Relaxed structures from a DFT study of a Si dangling bond (backed by two N and one O) near the interface of Si4O5N2 on Si(001)

They can include metastable forms and reference structures, such as a clean host or a free molecule. Learned potentials proposed many of the starting structures, and made any amorphous part.

A periodic cell (H11N44O108Si308, charge +1), relaxed in HSE06:
471
Lattice="11.5491 11.5491 0 -11.5491 11.5491 0 -0.5436 -0.5228 28.8671" pbc="T T T"
O -0.636 7.286 0.166
O -0.635 18.842 0.165
O -8.253 11.32 0.335
O 3.299 11.319 0.344
O -11.16 11.354 0.327
O 0.387 11.357 0.32
Si -1.253 11.424 0.518
Si 10.297 11.42 0.525
Si -2.251 3.832 0.575
O 5.142 6.029 0.608
Si 4.94 11.25 0.636
Si -6.612 11.257 0.623
Si -2.254 15.383 0.574
O 5.149 17.584 0.609
Si 2.195 3.56 0.659
Si -6.978 7.543 0.671
Si 4.571 7.54 0.675
Si 2.197 15.117 0.673
Si -6.369 14.84 0.821
Si 5.181 14.841 0.835
Si -2.077 7.451 1.006
Si 2.272 7.586 1.04
Si -2.076 18.999 1.006
Si 2.273 19.132 1.044
Si -9.707 11.351 1.137
Si 1.84 11.353 1.135
O -5.983 8.085 1.838
Si -1.984 13.34 1.83
Si 9.562 13.338 1.832
O 5.557 8.073 1.855
Si 1.798 5.521 2.039
Si -1.994 9.58 1.973
Si 9.553 9.577 1.977
Si -6.087 16.786 2.047
Si 5.466 16.791 2.049
Si 1.796 17.073 2.05
Si -6.067 13.013 2.132
Si 5.482 13.01 2.141
Si -2.169 5.516 2.228
Si -9.706 13.378 2.242
Si 1.842 13.378 2.245
Si -2.175 17.064 2.228
Si -6.012 9.671 2.29
Si 5.533 9.663 2.301
Si 1.813 9.425 2.394
Si 1.815 20.973 2.396
Si -3.968 13.27 3.267
Si 7.58 13.268 3.272
Si -0.191 1.86 3.422
Si -4.156 5.601 3.423
Si -0.148 5.556 3.434
Si 7.615 9.65 3.4
Si -3.932 9.652 3.396
Si -0.191 13.409 3.424
Si -4.16 17.149 3.423
Si -0.152 17.105 3.438
Si 3.647 5.558 3.52
Si -0.212 9.454 3.527
Si 3.651 17.111 3.523
Si -0.211 21.002 3.529
Si -7.848 13.274 3.637
Si 3.7 13.272 3.642
Si -7.857 9.566 3.745
Si 3.687 9.565 3.75
Si -4.05 7.608 4.709
Si 7.497 7.606 4.712
Si -4.053 15.196 4.741
Si 7.497 15.196 4.742
Si -0.194 7.495 4.819
Si -0.186 11.448 4.792
Si 11.365 11.448 4.791
Si -3.967 11.484 4.823
Si 7.582 11.482 4.826
Si -0.195 19.043 4.821
Si -0.171 3.702 4.869
Si 3.697 7.513 4.883
Si -7.848 15.232 4.925
Si 3.701 15.233 4.926
Si -0.172 15.251 4.87
Si 3.701 19.064 4.883
Si -7.904 11.447 5.057
Si 3.643 11.446 5.062
Si -2.142 7.529 6.14
Si -2.144 19.078 6.142
Si -2.135 3.697 6.168
Si 1.747 3.681 6.243
Si 1.735 7.531 6.192
Si -5.906 7.554 6.19
Si 5.64 7.554 6.191
Si -5.89 11.425 6.226
Si -2.073 11.443 6.196
Si 5.659 11.424 6.228
Si 9.478 11.442 6.197
Si -5.904 15.219 6.223
Si -2.136 15.246 6.169
Si 1.747 15.231 6.243
Si 5.646 15.219 6.223
Si 1.736 19.081 6.191
Si -9.879 11.433 6.257
Si 1.667 11.434 6.26
Si -2.129 5.627 7.544
Si -2.104 9.477 7.511
Si 1.71 9.473 7.538
Si 9.445 9.476 7.512
Si -2.129 17.175 7.545
Si 1.711 21.022 7.537
Si 1.725 1.778 7.616
Si -5.899 5.625 7.557
Si 1.746 5.626 7.583
Si -5.929 9.48 7.556
Si 5.619 9.48 7.557
Si -5.922 13.314 7.598
Si -2.096 13.339 7.576
Si 1.724 13.328 7.618
Si 5.627 13.314 7.599
Si 9.454 13.339 7.575
Si -5.9 17.174 7.557
Si 1.747 17.176 7.583
Si -0.194 5.631 8.928
Si 3.699 5.632 8.918
Si -7.898 9.494 8.87
Si -4.008 9.488 8.912
Si -0.191 9.485 8.904
Si 3.65 9.495 8.871
Si 7.541 9.488 8.912
Si -7.869 13.3 8.922
Si -4.012 13.306 8.947
Si 3.68 13.3 8.923
Si 7.538 13.305 8.947
Si -0.194 17.18 8.928
Si 3.7 17.18 8.918
Si -0.19 21.033 8.903
Si -0.184 1.777 8.96
Si -4.013 5.628 8.952
Si -0.186 13.327 8.961
Si -4.014 17.178 8.952
Si -0.174 -0.163 10.312
Si -4.022 3.679 10.277
Si -0.172 3.695 10.294
Si -7.887 7.596 10.254
Si -4.014 7.581 10.282
Si -0.173 7.587 10.272
Si 3.661 7.596 10.253
Si 7.534 7.582 10.282
Si -7.888 11.378 10.284
Si -4.022 11.387 10.322
Si -0.174 11.386 10.312
Si 3.662 11.379 10.285
Si 7.527 11.387 10.323
Si -7.863 15.224 10.26
Si -4.025 15.229 10.276
Si -0.173 15.244 10.295
Si 3.687 15.224 10.26
Si -0.172 19.136 10.272
Si -2.105 3.641 11.617
Si 1.774 3.658 11.633
Si -2.084 7.606 11.629
Si -5.964 7.66 11.607
Si 5.583 7.662 11.606
Si -5.949 15.232 11.625
Si -2.11 15.192 11.617
Si 1.774 15.206 11.632
Si 5.602 15.231 11.624
Si -2.083 19.158 11.629
Si 1.748 7.56 11.651
Si -9.785 11.376 11.684
Si -5.982 11.386 11.661
Si -2.091 11.392 11.684
Si 1.765 11.377 11.685
Si 5.568 11.387 11.662
Si 9.46 11.392 11.684
Si 1.749 19.108 11.651
Si -2.06 5.612 12.839
Si -6.006 5.692 12.838
Si 5.537 5.694 12.837
Si -2.063 17.163 12.836
Si 1.758 5.588 12.957
Si -5.983 13.306 13.013
Si 5.568 13.307 13.013
Si 1.76 17.136 12.957
Si -2.098 1.759 13.058
Si -9.745 9.46 13.077
Si -5.931 9.523 13.11
Si -2.098 9.493 13.077
Si 1.804 9.461 13.078
Si 5.618 9.522 13.11
Si 9.453 9.494 13.079
Si -9.801 13.302 13.054
Si -2.105 13.308 13.055
Si 1.75 13.303 13.055
Si -4.029 5.771 14.028
Si -4.034 17.325 14.024
Si -0.206 5.438 14.247
Si -0.208 16.988 14.242
Si 3.696 5.674 14.3
Si 3.701 17.217 14.297
Si -0.174 1.707 14.443
Si -0.149 9.417 14.398
Si -4.071 13.271 14.38
Si -0.18 13.258 14.434
Si 7.485 13.274 14.376
Si -7.874 13.364 14.429
Si 3.677 13.36 14.429
Si -0.146 20.965 14.402
Si -7.835 9.451 14.522
Si 3.715 9.457 14.523
Si -3.993 9.62 14.515
Si 7.558 9.623 14.513
Si -4.216 3.861 15.278
Si -4.223 15.412 15.27
Si -0.118 7.36 15.529
Si -0.121 18.907 15.529
Si -4.013 7.536 15.579
Si -4.018 19.088 15.577
Si 3.603 3.809 15.736
Si 3.61 15.356 15.736
Si -0.263 3.614 15.833
Si -11.721 11.311 15.816
Si -0.182 11.315 15.804
Si -7.813 11.449 15.807
Si 3.737 11.449 15.81
Si -0.262 15.164 15.824
Si -7.805 7.462 15.861
Si 3.742 7.467 15.865
Si -3.929 11.531 16.064
Si 7.619 11.537 16.052
Si -2.482 3.859 16.744
Si -2.484 15.408 16.729
Si -2.059 7.074 16.769
Si -5.933 15.992 16.778
Si 5.623 15.988 16.786
Si -2.067 18.617 16.763
Si -5.761 6.788 16.936
Si 5.785 6.792 16.939
Si 1.697 6.875 16.923
Si 1.698 18.418 16.916
Si -9.786 11.744 17.032
Si 1.75 11.74 17.013
H -9.809 13.242 17.043
H 1.729 13.239 17.01
Si 1.704 4.371 17.062
Si 1.704 15.918 17.054
Si -5.986 11.494 17.315
Si 5.576 11.512 17.312
N -2.252 5.423 17.417
N -2.266 16.967 17.415
Si -1.866 11.511 17.471
Si 9.679 11.51 17.465
O -3.271 14.289 17.737
O -3.249 2.752 17.766
O 1.389 7.827 18.233
O -6.254 10.127 18.242
O 5.359 10.118 18.212
O 1.41 19.382 18.227
O -5.537 15.472 18.331
O 6.042 15.496 18.332
N -1.786 7.633 18.408
O 9.464 10.236 18.448
N 5.646 12.896 18.426
N -1.799 19.179 18.4
O -1.29 1.112 18.527
O -5.257 6.979 18.494
O 6.287 6.958 18.499
O -2.082 10.235 18.452
O -1.314 12.667 18.536
N -5.92 12.87 18.471
O 1.982 15.266 18.544
O 1.998 3.702 18.563
Si -4.654 14.14 18.581
Si 6.9 14.144 18.596
Si -1.852 6.01 18.949
Si -1.861 17.558 18.946
Si 1.849 11.502 19.348
Si -2.16 8.94 19.412
Si -9.717 11.491 19.372
Si -2.183 20.485 19.401
O -0.422 5.454 19.475
O -0.432 17.001 19.467
O -8.142 8.665 19.627
O 3.417 8.676 19.568
Si -7.137 9.929 19.606
Si 4.426 9.95 19.554
N 3.56 11.453 19.611
Si 1.812 8.381 19.683
Si 1.798 19.911 19.691
N -8.012 11.441 19.758
Si -7.01 12.822 19.817
Si 4.539 12.877 19.79
Si -4.411 7.062 19.875
N 1.054 13.04 19.936
Si -4.417 18.615 19.879
Si -0.694 1.317 20.035
N 1.046 1.492 19.975
Si 1.86 3.06 20.036
N -3.75 8.669 20.009
N 7.785 8.67 20.006
N -10.379 9.985 20.038
N 1.188 9.996 20.042
Si -0.665 12.872 20.027
Si 1.926 14.595 20.021
N -3.066 5.931 20.127
O -4.109 13.866 20.076
O 7.408 13.857 20.097
N -3.07 17.48 20.13
N -8.091 14.089 20.616
N 3.482 14.078 20.569
O 1.356 7.114 20.685
O -1.175 9.039 20.749
O 1.34 18.653 20.683
O -1.192 20.568 20.738
Si 0.43 5.734 20.83
O -6.129 9.734 20.848
O 5.406 9.713 20.815
O -3.997 11.24 20.813
O 7.553 11.245 20.824
Si 0.434 17.251 20.819
O -1.4 2.49 20.903
H -5.412 6.848 20.923
H 6.134 6.839 20.928
O -0.934 11.549 20.906
O 10.601 11.536 20.897
O -1.369 14.052 20.901
O 1.314 4.311 20.985
O 1.319 15.849 20.964
Si -4.522 9.726 21.083
Si 7.007 9.744 21.072
Si -0.094 10.199 21.174
Si -4.396 12.744 21.21
Si 7.043 12.736 21.23
Si -0.123 21.729 21.158
N 5.365 12.718 21.337
N -6.104 12.81 21.37
Si -2.543 5.652 21.734
Si -2.536 17.209 21.735
N -0.811 5.894 22.037
N -0.804 17.43 22.036
H 2.902 12.073 22.083
Si 3.878 13.165 22.071
Si -7.359 13.624 22.052
O -2.911 4.157 22.218
O -2.905 15.706 22.216
Si -2.301 2.669 22.267
Si -2.238 14.244 22.273
O -3.496 13.213 22.446
O 7.988 13.21 22.451
O -3.471 6.691 22.558
O -4.221 9.267 22.611
O 7.308 9.26 22.6
O -11.03 10.36 22.645
O -3.471 18.236 22.563
O 0.545 10.375 22.664
Si -4.328 7.812 23.327
Si 7.215 7.815 23.323
O -5.917 7.444 23.366
O 5.629 7.429 23.372
O -1.382 2.435 23.567
O -7.709 13.607 23.576
O 3.955 13.595 23.642
O -1.349 14.012 23.585
Si -0.607 6.18 23.729
H 1.261 16.3 23.73
Si -0.596 17.719 23.728
H 1.112 4.636 23.788
O -0.756 7.758 24.091
Si -10.564 10.881 24.127
O -0.755 19.301 24.089
Si 1.011 10.892 24.158
O -9.043 11.51 24.227
N 0.84 5.461 24.304
O -8.322 8.086 24.333
O 3.226 8.089 24.344
N 0.848 17.013 24.315
H -4.474 4.371 24.359
O 2.51 11.499 24.365
H -4.433 15.905 24.375
O -1.924 5.548 24.45
O -1.917 17.096 24.453
O 0.06 0.554 24.613
O 0.047 12.095 24.624
Si -6.842 7.513 24.693
Si 4.705 7.518 24.699
Si -1.063 1.663 24.947
N -3.731 7.751 24.927
Si -8.003 12.557 24.899
Si 3.584 12.597 24.915
N -3.731 19.305 24.924
Si -1.053 13.215 24.96
N 0.88 9.488 25.124
N 0.884 21.04 25.107
N -4.443 4.956 25.181
N -4.437 16.51 25.18
Si -3.176 6.094 25.325
Si -3.168 17.653 25.323
O -6.939 6.033 25.377
O 4.609 6.03 25.377
Si -0.641 8.763 25.365
O -6.65 11.823 25.366
O 4.907 11.816 25.426
Si -0.64 20.309 25.358
Si -9.354 8.496 25.534
Si 2.193 8.497 25.546
O -1.767 9.911 25.469
O 9.79 9.914 25.463
O -2.34 12.468 25.6
O 9.22 12.462 25.615
N -6.182 8.626 25.828
N 5.369 8.623 25.834
O -0.534 2.776 25.978
Si 1.33 5.543 25.96
Si -4.501 8.836 26.043
Si 7.048 8.839 26.045
N -4.288 10.561 26.023
N 7.267 10.559 26.041
O -0.542 14.319 26.005
Si 1.343 17.097 25.968
O -8.521 13.51 26.08
O 3.042 13.516 26.129
Si -5.814 5.151 26.181
O 1.797 7.067 26.199
Si -5.812 16.702 26.177
O 1.808 18.626 26.21
Si -2.656 11.022 26.262
Si 8.897 11.016 26.269
O 2.459 4.455 26.366
O 2.473 16.024 26.395
O -8.598 9.387 26.636
Si -5.64 11.467 26.635
O -0.652 7.912 26.732
O 2.949 9.361 26.667
Si 5.917 11.47 26.664
O -0.644 19.469 26.731
N -6.461 15.226 26.783
N 5.095 15.234 26.809
N -2.678 6.174 26.943
N -2.673 17.73 26.941
N -0.005 5.248 27.011
Si -8.155 14.842 27.003
Si 3.401 14.846 27.021
N -0.002 16.806 27.008
Si -7.112 9.103 27.177
Si 4.444 9.1 27.19
O -5.107 12.857 27.262
O 6.465 12.851 27.309
Si -0.406 3.609 27.353
O -5.25 6.045 27.424
Si -1.089 6.512 27.432
Si -0.402 15.169 27.365
O -5.245 17.578 27.429
Si -1.084 18.069 27.431
O -4.102 8.391 27.555
O 7.444 8.384 27.557
N 5.086 10.54 27.89
N -6.478 10.554 27.864
O -2.34 11.029 27.854
O 9.22 11.017 27.859
Si -5.487 14.302 27.926
Si 6.066 14.304 27.942
Si -3.919 6.808 27.951
Si -3.917 18.353 27.951
O 0.707 2.836 28.217
O -7.203 7.905 28.236
O 4.37 7.894 28.243
O 0.707 14.399 28.235
O -1.682 3.576 28.305
O -1.678 15.155 28.319
O -4.131 3.43 28.507
H 1.216 7.29 28.547
O -4.125 14.958 28.487
H 1.217 18.837 28.551
N -8.369 14.531 28.71
N 3.182 14.546 28.734

A periodic cell (H11N44O108Si308, net moment 1 μB), relaxed in HSE06:
471
Lattice="11.5491 11.5491 0 -11.5491 11.5491 0 -0.5436 -0.5228 28.8671" pbc="T T T"
O -0.632 7.279 0.162
O -0.64 18.829 0.161
O -8.251 11.316 0.338
O 3.299 11.319 0.346
O -11.161 11.35 0.329
O 0.388 11.356 0.322
Si -1.254 11.422 0.513
Si 10.297 11.417 0.522
Si 2.202 3.551 0.643
Si -2.249 3.831 0.572
O 5.139 6.027 0.607
Si 4.94 11.247 0.633
Si -6.608 11.253 0.612
Si -2.259 15.376 0.57
O 5.15 17.581 0.611
Si -6.976 7.54 0.671
Si 4.571 7.538 0.675
Si 2.199 15.114 0.673
Si -6.373 14.831 0.802
Si 5.181 14.838 0.833
Si -2.074 7.446 0.999
Si 2.272 7.584 1.038
Si -2.081 18.991 0.999
Si 2.275 19.131 1.04
Si -9.706 11.348 1.136
Si 1.84 11.351 1.135
Si -1.986 13.336 1.828
Si 9.565 13.336 1.83
O -5.991 8.078 1.851
O 5.555 8.07 1.858
Si 1.801 5.515 2.031
Si -1.993 9.576 1.968
Si 9.553 9.571 1.972
Si -6.091 16.774 2.039
Si 1.797 17.072 2.048
Si -6.067 13.011 2.124
Si 5.482 13.008 2.139
Si 5.466 16.787 2.05
Si -2.168 5.513 2.226
Si -9.703 13.378 2.237
Si 1.843 13.377 2.246
Si -2.177 17.059 2.225
Si -6.012 9.671 2.285
Si 5.532 9.661 2.3
Si 1.814 9.422 2.393
Si 1.817 20.97 2.394
Si -3.971 13.268 3.264
Si 7.582 13.268 3.27
Si -0.188 1.859 3.419
Si -4.155 5.599 3.422
Si -0.144 5.553 3.429
Si 7.616 9.647 3.398
Si -3.932 9.65 3.392
Si -0.192 13.408 3.422
Si -4.165 17.144 3.419
Si -0.154 17.103 3.434
Si 3.648 5.555 3.516
Si -0.213 9.453 3.525
Si 3.651 17.11 3.523
Si -0.211 21 3.525
Si -7.845 13.272 3.633
Si 3.701 13.27 3.642
Si -7.856 9.568 3.743
Si 3.687 9.564 3.75
Si -4.05 7.607 4.708
Si 7.496 7.602 4.708
Si -4.054 15.194 4.74
Si 7.498 15.195 4.742
Si -0.193 7.492 4.816
Si -0.186 11.447 4.79
Si 11.365 11.447 4.788
Si -3.968 11.482 4.82
Si 7.583 11.48 4.824
Si -0.195 19.042 4.819
Si -0.17 3.702 4.867
Si 3.698 7.51 4.88
Si -7.848 15.23 4.923
Si 3.701 15.233 4.926
Si -0.172 15.251 4.869
Si 3.701 19.065 4.882
Si -7.905 11.448 5.055
Si 3.643 11.445 5.062
Si -2.141 7.529 6.139
Si -2.144 19.077 6.14
Si -2.134 3.698 6.168
Si 1.747 3.681 6.242
Si 1.735 7.531 6.191
Si -5.906 7.555 6.19
Si 5.64 7.553 6.189
Si -5.89 11.425 6.225
Si -2.074 11.443 6.195
Si 5.66 11.424 6.228
Si 9.478 11.442 6.195
Si -5.904 15.219 6.222
Si -2.137 15.246 6.168
Si 1.747 15.231 6.243
Si 5.647 15.22 6.223
Si 1.736 19.082 6.19
Si -9.88 11.434 6.256
Si 1.667 11.434 6.259
Si -2.128 5.628 7.545
Si -2.104 9.477 7.511
Si 1.709 9.473 7.537
Si 9.445 9.477 7.511
Si -2.129 17.176 7.545
Si 1.711 21.023 7.537
Si 1.724 1.778 7.616
Si -5.898 5.626 7.558
Si 1.746 5.627 7.583
Si -5.929 9.482 7.555
Si 5.62 9.48 7.556
Si -5.923 13.314 7.598
Si -2.096 13.339 7.576
Si 1.723 13.329 7.618
Si 5.628 13.314 7.599
Si 9.455 13.339 7.575
Si -5.9 17.174 7.557
Si 1.747 17.177 7.583
Si -0.194 5.632 8.929
Si 3.699 5.632 8.919
Si -7.899 9.496 8.871
Si -4.008 9.49 8.912
Si -0.191 9.486 8.904
Si 3.65 9.497 8.87
Si 7.541 9.489 8.912
Si -7.87 13.3 8.923
Si -4.013 13.307 8.948
Si 3.68 13.301 8.923
Si 7.538 13.307 8.947
Si -0.194 17.182 8.929
Si 3.7 17.183 8.919
Si -0.19 21.035 8.903
Si -0.184 1.778 8.962
Si -4.012 5.63 8.953
Si -0.186 13.328 8.961
Si -4.014 17.179 8.953
Si -0.173 -0.162 10.315
Si -4.021 3.681 10.278
Si -0.17 3.696 10.296
Si -7.887 7.599 10.256
Si -4.016 7.585 10.283
Si -0.174 7.59 10.274
Si 3.66 7.599 10.253
Si 7.535 7.583 10.284
Si -7.889 11.38 10.287
Si -4.024 11.389 10.324
Si -0.175 11.388 10.314
Si 3.662 11.381 10.285
Si 7.528 11.388 10.324
Si -7.863 15.225 10.262
Si -4.026 15.231 10.278
Si -0.174 15.245 10.296
Si 3.687 15.226 10.26
Si -0.171 19.139 10.274
Si -2.105 3.644 11.619
Si 1.775 3.659 11.637
Si -2.086 7.613 11.631
Si -5.965 7.666 11.61
Si 5.582 7.664 11.605
Si -5.95 15.232 11.628
Si -2.111 15.194 11.619
Si 1.774 15.21 11.633
Si 5.602 15.235 11.624
Si -2.082 19.161 11.63
Si 1.748 7.562 11.653
Si -9.784 11.378 11.69
Si -5.983 11.39 11.665
Si -2.092 11.396 11.685
Si 1.765 11.379 11.685
Si 5.569 11.39 11.662
Si 9.46 11.394 11.687
Si 1.75 19.113 11.655
Si -2.063 5.617 12.836
Si -6.008 5.697 12.838
Si 5.534 5.696 12.836
Si -2.063 17.166 12.837
Si 1.759 5.59 12.96
Si -5.984 13.308 13.02
Si 5.57 13.311 13.014
Si 1.76 17.139 12.958
Si -2.096 1.761 13.06
Si -9.743 9.464 13.086
Si -5.932 9.528 13.117
Si -2.104 9.5 13.082
Si 1.803 9.464 13.079
Si 5.619 9.524 13.11
Si 9.455 9.497 13.083
Si -9.797 13.304 13.062
Si -2.107 13.31 13.059
Si 1.75 13.307 13.055
Si -4.03 5.778 14.028
Si -4.036 17.329 14.021
Si -0.209 5.445 14.244
Si -0.208 16.991 14.244
Si 3.697 5.671 14.304
Si 3.7 17.224 14.299
Si -0.172 1.708 14.448
Si -0.151 9.424 14.399
Si -4.071 13.272 14.387
Si -0.18 13.262 14.435
Si 7.486 13.279 14.377
Si -7.873 13.362 14.443
Si 3.678 13.364 14.429
Si -0.145 20.972 14.41
Si -7.833 9.466 14.536
Si 3.716 9.458 14.523
Si -3.997 9.634 14.526
Si 7.558 9.626 14.516
Si -4.217 3.867 15.278
Si -4.228 15.418 15.265
Si -0.122 7.367 15.527
Si -0.122 18.91 15.532
Si -4.016 7.544 15.577
Si 7.527 7.539 15.577
Si 3.604 3.811 15.747
Si 3.609 15.362 15.736
Si -0.265 3.622 15.827
Si -11.707 11.316 15.828
Si -0.185 11.321 15.806
Si -7.805 11.456 15.835
Si 3.739 11.451 15.808
Si -0.268 15.167 15.826
Si -7.806 7.469 15.865
Si 3.741 7.467 15.865
Si -3.946 11.544 16.085
Si 7.626 11.543 16.054
Si -2.481 3.868 16.743
Si -2.495 15.402 16.729
Si -2.063 7.082 16.769
Si -5.928 15.985 16.79
Si 5.623 15.996 16.786
Si -2.07 18.613 16.763
Si -5.76 6.797 16.941
Si 5.784 6.786 16.941
Si 1.693 6.878 16.92
Si 1.697 18.426 16.922
Si 1.751 11.742 17.009
H -9.809 13.246 17.04
H 1.733 13.241 17.003
Si 1.694 4.376 17.065
Si -9.777 11.748 17.059
Si 1.702 15.924 17.053
Si 5.58 11.516 17.309
N -2.254 5.432 17.416
Si -5.994 11.519 17.374
N -2.268 16.963 17.415
Si -1.872 11.525 17.475
Si 9.69 11.517 17.472
O -3.286 14.268 17.704
O -3.248 2.758 17.761
O 1.39 7.839 18.225
O 5.363 10.122 18.208
O 1.409 19.387 18.231
O -6.255 10.126 18.261
O -5.51 15.472 18.329
O 6.042 15.5 18.329
N -1.794 7.645 18.405
O 9.46 10.236 18.442
N 5.648 12.9 18.422
N -1.801 19.179 18.396
O -1.285 1.117 18.531
O -5.249 6.984 18.494
O 6.287 6.964 18.497
O -2.079 10.246 18.453
O -1.303 12.677 18.533
N -5.93 12.869 18.521
O 1.988 15.268 18.539
O 1.948 3.721 18.557
Si -4.656 14.117 18.596
Si 6.902 14.148 18.593
Si -1.852 6.022 18.949
Si -1.86 17.558 18.945
Si 1.853 11.506 19.345
Si -2.165 8.951 19.414
Si -9.694 11.508 19.409
Si -2.181 20.487 19.399
O -0.421 5.469 19.469
Si 4.429 9.952 19.549
O -0.43 17.004 19.464
O -8.14 8.667 19.631
O 3.419 8.68 19.56
Si -7.139 9.943 19.632
N 3.565 11.457 19.605
Si 1.813 8.384 19.679
Si 1.803 19.922 19.697
N -8.003 11.442 19.789
Si 4.543 12.88 19.787
Si -4.408 7.077 19.88
Si -7.03 12.855 19.93
N 1.063 13.043 19.93
Si -4.417 18.616 19.879
Si -0.669 1.326 20.037
N 1.061 1.502 19.978
Si 1.922 3.069 20.045
N -3.75 8.681 20.017
N 7.785 8.671 20.001
N -10.379 9.989 20.044
N 1.193 10.002 20.038
Si -0.657 12.881 20.027
Si 1.931 14.598 20.018
N -3.065 5.94 20.127
O -4.029 13.857 20.057
O 7.409 13.86 20.093
N -3.069 17.484 20.128
N -8.055 14.139 20.576
N 3.488 14.082 20.567
O 1.355 7.124 20.68
O -1.171 9.045 20.744
O 1.342 18.655 20.682
O -1.196 20.574 20.734
Si 0.441 5.73 20.823
O 5.408 9.716 20.811
O 7.555 11.246 20.821
O -4.014 11.254 20.824
Si 0.437 17.256 20.816
O -1.396 2.494 20.9
H 6.134 6.843 20.928
H -5.41 6.852 20.924
O -6.13 9.709 20.866
O 10.608 11.543 20.895
O -0.925 11.556 20.903
O -1.332 14.069 20.906
O 1.327 4.327 20.981
O 1.325 15.853 20.958
Si -4.526 9.745 21.094
Si 7.009 9.744 21.069
Si -0.091 10.204 21.169
Si 7.048 12.738 21.227
Si -4.416 12.774 21.213
Si -0.122 21.733 21.162
N 5.37 12.719 21.334
N -6.087 12.905 21.395
Si -2.537 5.654 21.732
Si -2.535 17.206 21.732
N -0.806 5.896 22.032
N -0.802 17.432 22.032
H 2.906 12.075 22.079
Si 3.883 13.166 22.068
Si -7.136 14.092 22.103
O -2.904 4.158 22.215
O -2.892 15.706 22.214
Si -2.292 2.67 22.263
Si -2.226 14.241 22.268
O -3.464 13.204 22.437
O 7.99 13.214 22.447
O -3.468 6.685 22.563
O -4.21 9.265 22.618
O 7.309 9.26 22.597
O -3.468 18.235 22.562
O -11.05 10.342 22.657
O 0.549 10.371 22.661
Si -4.325 7.812 23.325
Si 7.216 7.813 23.318
O -5.914 7.438 23.368
O 5.629 7.433 23.371
O -7.732 13.542 23.52
O -1.383 2.429 23.567
O 3.957 13.591 23.641
O -1.332 14.02 23.583
H 1.202 4.702 23.738
Si -0.602 6.173 23.723
H 1.251 16.287 23.73
Si -0.599 17.714 23.724
O -0.76 7.751 24.09
Si -10.555 10.87 24.13
O -0.763 19.292 24.088
Si 1.011 10.885 24.156
N 0.843 5.46 24.302
O -8.323 8.075 24.338
O 3.225 8.087 24.343
O -9.043 11.455 24.258
H -4.48 15.941 24.334
N 0.844 17.004 24.313
H -4.47 4.369 24.355
O 2.511 11.493 24.363
O -1.917 5.542 24.451
O -1.917 17.088 24.452
O 0.055 0.538 24.616
O 0.049 12.087 24.623
Si -6.841 7.51 24.692
Si 4.705 7.514 24.695
Si -7.983 12.565 24.81
Si -1.059 1.651 24.941
N -3.729 7.746 24.928
Si 3.585 12.591 24.912
N -3.731 19.301 24.921
Si -1.052 13.211 24.952
N 0.881 9.48 25.122
N 0.877 21.025 25.114
N -4.437 4.948 25.181
N -4.443 16.506 25.169
Si -3.171 6.091 25.32
O -6.646 11.81 25.349
Si -3.173 17.644 25.314
O -6.935 6.026 25.376
O 4.604 6.031 25.378
Si -0.641 8.757 25.362
O 4.908 11.811 25.424
Si -0.643 20.3 25.358
Si -9.359 8.488 25.537
Si 2.192 8.487 25.547
O -1.764 9.907 25.472
O 9.784 9.902 25.468
O -2.339 12.464 25.593
O 9.218 12.455 25.611
N -6.181 8.618 25.829
N 5.368 8.62 25.833
O -0.543 2.767 25.978
Si 1.338 5.532 25.954
Si -4.5 8.834 26.041
Si 7.049 8.832 26.042
N -4.288 10.555 26.022
N 7.267 10.553 26.042
O -0.537 14.304 26.009
Si 1.339 17.089 25.965
O -8.499 13.486 26.05
O 3.045 13.508 26.129
Si -5.81 5.147 26.177
O 1.806 7.057 26.206
Si -5.817 16.694 26.169
O 1.803 18.615 26.211
Si -2.659 11.02 26.256
Si 8.897 11.011 26.266
O 2.46 4.44 26.361
O 2.47 16.014 26.393
Si -5.652 11.468 26.609
O -0.647 7.908 26.731
O -8.603 9.363 26.651
O 2.948 9.354 26.668
Si 5.918 11.465 26.662
O -0.652 19.456 26.73
N -6.459 15.22 26.777
N 5.096 15.23 26.807
N -2.674 6.169 26.94
N -2.68 17.716 26.936
N -0.002 5.242 27.004
Si -8.153 14.807 26.965
Si 3.402 14.841 27.017
N -0.005 16.794 27.007
Si -7.11 9.099 27.176
Si 4.444 9.095 27.187
Si -0.408 3.604 27.346
O -5.104 12.848 27.257
O 6.463 12.846 27.309
O -5.246 6.035 27.425
Si -1.084 6.506 27.426
Si -0.403 15.158 27.364
O -5.25 17.568 27.425
Si -1.091 18.055 27.426
O -4.1 8.386 27.555
O 7.443 8.375 27.555
Si -3.915 6.803 27.945
N 5.084 10.537 27.889
N -6.477 10.552 27.858
O -2.337 11.03 27.85
O 9.218 11.015 27.859
Si -5.486 14.293 27.91
Si 6.066 14.3 27.94
Si -3.922 18.342 27.944
O 0.696 2.827 28.218
O -7.184 7.904 28.243
O 4.374 7.895 28.247
O 0.705 14.392 28.24
O -1.684 3.583 28.302
O -1.678 15.145 28.32
O -4.131 3.424 28.509
H 1.215 7.292 28.546
O -4.128 14.951 28.485
H 1.211 18.836 28.55
N -8.37 14.514 28.689
N 3.182 14.544 28.732
